Relaxed surfaces of SbSn2O6 (P42/mnm)

Miller indices refer to the conventional cell with roughly a = 4.8 Å, c = 9.7 Å. A slab's termination, or an adsorbate's site, needn't be the most stable one. Unless it was free, the lattice is the bulk crystal's, which may come from another functional.

A (110) slab (48 O, 8 Sb and 16 Sn atoms), relaxed in r2SCAN with the first 30 atoms held:
72
Lattice="6.8107 0 0 0 9.7702 0 0 0 27.1379" pbc="T T F"
Sb 0 0 11.866
O 1.321 1.638 11.866
Sn 3.405 1.628 11.866
O 5.49 1.638 11.866
Sn 0 3.258 11.866
O 1.317 4.885 11.866
Sb 3.405 4.885 11.866
O 5.493 4.885 11.866
Sn 0 6.513 11.866
O 1.321 8.132 11.866
Sn 3.405 8.143 11.866
O 5.49 8.132 11.866
O 3.405 0 13.184
O 3.405 3.247 13.187
O 3.405 6.523 13.187
O 0 0 13.954
O 0 3.247 13.951
O 0 6.523 13.951
Sb 3.405 0 15.272
Sn 0 1.628 15.272
O 2.084 1.638 15.272
O 4.726 1.638 15.272
Sn 3.405 3.258 15.272
Sb 0 4.885 15.272
O 2.088 4.885 15.272
O 4.723 4.885 15.272
Sn 3.405 6.513 15.272
Sn 0 8.143 15.272
O 2.084 8.132 15.272
O 4.726 8.132 15.272
O 0 3.344 7.228
O 0 6.426 7.228
O 0 0 7.289
Sb 3.405 0 8.335
Sn 0 1.664 8.392
Sb 0 4.885 8.387
O 2.109 4.885 8.402
O 4.701 4.885 8.402
Sn 0 8.107 8.392
O 2.077 1.754 8.54
O 4.734 1.754 8.54
O 2.077 8.016 8.54
O 4.734 8.016 8.54
Sn 3.405 3.268 8.597
Sn 3.405 6.502 8.597
O 0 3.354 9.81
O 0 6.416 9.81
O 0 0 9.884
O 3.405 0 10.478
O 3.405 3.309 10.62
O 3.405 6.461 10.62
O 0 3.309 16.518
O 0 6.461 16.518
O 0 0 16.66
O 3.405 0 17.254
O 3.405 3.354 17.328
O 3.405 6.416 17.328
Sn 0 3.268 18.541
Sn 0 6.502 18.541
O 1.329 1.754 18.598
O 5.482 1.754 18.598
O 1.329 8.016 18.598
O 5.482 8.016 18.598
Sn 3.405 1.664 18.746
O 1.296 4.885 18.735
O 5.515 4.885 18.735
Sn 3.405 8.107 18.746
Sb 0 0 18.803
Sb 3.405 4.885 18.751
O 3.405 0 19.849
O 3.405 3.344 19.909
O 3.405 6.426 19.909

A (210) slab (60 O, 10 Sb and 20 Sn atoms), relaxed in r2SCAN with the first 36 atoms held:
90
Lattice="9.7702 0 0 0 10.7686 0 0 0 25.6426" pbc="T T F"
O 1.638 7.362 11.206
O 4.885 7.365 11.207
O 8.132 7.362 11.206
O 3.247 1.495 11.447
O 6.523 1.495 11.447
O 0 1.493 11.451
Sb 0 8.615 11.624
Sn 3.258 8.615 11.624
Sn 6.513 8.615 11.624
O 0 4.968 11.797
O 3.247 4.967 11.8
O 6.523 4.967 11.8
O 1.638 9.868 12.041
O 4.885 9.865 12.04
O 8.132 9.868 12.041
Sn 1.628 1.077 12.701
Sb 4.885 1.077 12.701
Sn 8.143 1.077 12.701
O 1.638 3.054 13.36
O 4.885 3.058 13.361
O 8.132 3.054 13.36
O 0 7.955 13.605
O 3.247 7.956 13.601
O 6.523 7.956 13.601
Sb 0 4.307 13.777
Sn 3.258 4.307 13.777
Sn 6.513 4.307 13.777
O 0 0.66 13.95
O 3.247 0.659 13.954
O 6.523 0.659 13.954
O 1.638 5.561 14.195
O 4.885 5.557 14.194
O 8.132 5.561 14.195
Sn 1.628 7.538 14.854
Sb 4.885 7.538 14.854
Sn 8.143 7.538 14.854
O 3.291 9.624 7.182
O 6.479 9.624 7.182
O 0 9.826 7.353
Sb 4.885 8.748 8.047
Sn 1.713 9.786 8.41
Sn 8.057 9.786 8.41
O 4.885 1.233 8.751
O 1.792 0.961 8.97
O 7.978 0.961 8.97
O 0 5.711 9.337
Sb 0 2.232 9.393
O 3.36 5.846 9.391
O 6.41 5.846 9.391
Sn 3.324 2.164 9.55
Sn 6.446 2.164 9.55
O 3.213 9.207 9.704
O 6.557 9.207 9.704
O 0 9.291 9.798
O 1.783 3.419 9.852
O 7.988 3.419 9.852
O 4.885 3.503 9.975
Sn 1.654 5.416 10.425
Sn 8.117 5.416 10.425
Sb 4.885 5.45 10.53
O 1.777 9.474 15.482
O 7.993 9.474 15.482
O 0 3.676 15.614
O 4.885 9.445 15.578
O 3.353 3.57 15.683
O 6.417 3.57 15.683
Sn 3.255 0.022 15.847
Sn 6.515 0.022 15.847
O 3.345 7.088 15.991
O 6.425 7.088 15.991
Sb 0 0.033 16.083
O 0 7.127 16.098
O 1.725 1.264 16.273
O 8.045 1.264 16.273
O 4.885 1.126 16.405
Sn 1.682 3.22 17.084
Sb 4.885 3.203 17.053
Sn 8.088 3.22 17.084
O 4.885 5.121 17.589
O 1.804 5.161 17.62
O 7.966 5.161 17.62
O 0 2.73 18.031
Sn 3.274 6.495 17.968
Sn 6.496 6.495 17.968
O 3.362 2.718 18.125
O 6.408 2.718 18.125
Sb 0 6.627 18.24
O 1.743 7.721 18.31
O 8.027 7.721 18.31
O 4.885 7.437 18.67
